Relaxed crystal structures

CdTl2GePo4 (I-42m), relaxed in r2SCAN+rVV10:
{"group": "I-42m", "cell": {"a": 8.593, "c": 7.209}, "sites": [["Cd", "2a", 0, 0, 0], ["Tl", "4c", 0, 0.5, 0], ["Ge", "2b", 0, 0, 0.5], ["Po", "8i", 0.1797, 0.1797, 0.2724]]}
